Relaxed crystal structures

Sr2Ga3Al (P-6m2), relaxed in r2SCAN:
{"group": "P-6m2", "cell": {"a": 4.344, "c": 9.635}, "sites": [["Sr", "2g", 0, 0, 0.2481], ["Ga", "1c", "1/3", "2/3", 0], ["Ga", "1d", "1/3", "2/3", 0.5], ["Ga", "1e", "2/3", "1/3", 0], ["Al", "1f", "2/3", "1/3", 0.5]]}

BaAl2 (Fd-3m), relaxed in r2SCAN:
{"group": "Fd-3m", "origin": 2, "cell": {"a": 8.505}, "sites": [["Ba", "8b", 0.375, 0.375, 0.375], ["Al", "16c", 0, 0, 0]]}

KAlGe (P4/nmm), relaxed in r2SCAN:
{"group": "P4/nmm", "origin": 2, "cell": {"a": 4.29, "c": 8.284}, "sites": [["K", "2c", 0.25, 0.25, 0.6518], ["Al", "2a", 0.75, 0.25, 0], ["Ge", "2c", 0.25, 0.25, 0.1835]]}

RbAlGe (P4/nmm), relaxed in r2SCAN:
{"group": "P4/nmm", "origin": 2, "cell": {"a": 4.336, "c": 8.827}, "sites": [["Rb", "2c", 0.25, 0.25, 0.6556], ["Al", "2a", 0.75, 0.25, 0], ["Ge", "2c", 0.25, 0.25, 0.1699]]}

Rb2ScAlGe2 (P-4m2), relaxed in r2SCAN:
{"group": "P-4m2", "cell": {"a": 4.544, "c": 8.491}, "sites": [["Rb", "2g", 0, 0.5, 0.6427], ["Al", "1a", 0, 0, 0], ["Sc", "1b", 0.5, 0.5, 0], ["Ge", "2g", 0, 0.5, 0.1733]]}

RbKAl2Ge2 (P4mm), relaxed in r2SCAN:
{"group": "P4mm", "cell": {"a": 4.303, "c": 8.65}, "sites": [["K", "1a", 0, 0, 0.663], ["Rb", "1b", 0.5, 0.5, 0.3501], ["Al", "2c", 0.5, 0, -0.0068], ["Ge", "1a", 0, 0, 0.1672], ["Ge", "1b", 0.5, 0.5, 0.817]]}

BaAl2 (P4/nmm), relaxed in r2SCAN:
{"group": "P4/nmm", "origin": 2, "cell": {"a": 4.608, "c": 8.28}, "sites": [["Ba", "2c", 0.25, 0.25, 0.6817], ["Al", "2a", 0.75, 0.25, 0], ["Al", "2c", 0.25, 0.25, 0.185]]}

RbKAl2Ge2 (P-3m1), relaxed in r2SCAN:
{"group": "P-3m1", "cell": {"a": 4.277, "c": 11.32}, "sites": [["K", "1a", 0, 0, 0], ["Rb", "1b", 0, 0, 0.5], ["Al", "2d", "1/3", "2/3", 0.2417], ["Ge", "2d", "2/3", "1/3", 0.2422]]}

RbKAl2Ge2 (R3m), relaxed in r2SCAN:
{"group": "R3m", "cell": {"a": 4.226, "c": 38.729}, "sites": [["Rb", "3a", 0, 0, 0.1203], ["K", "3a", 0, 0, 0.9151], ["Al", "3a", 0, 0, 0.7052], ["Al", "3a", 0, 0, 0.3255], ["Ge", "3a", 0, 0, 0.3931], ["Ge", "3a", 0, 0, 0.6375]]}
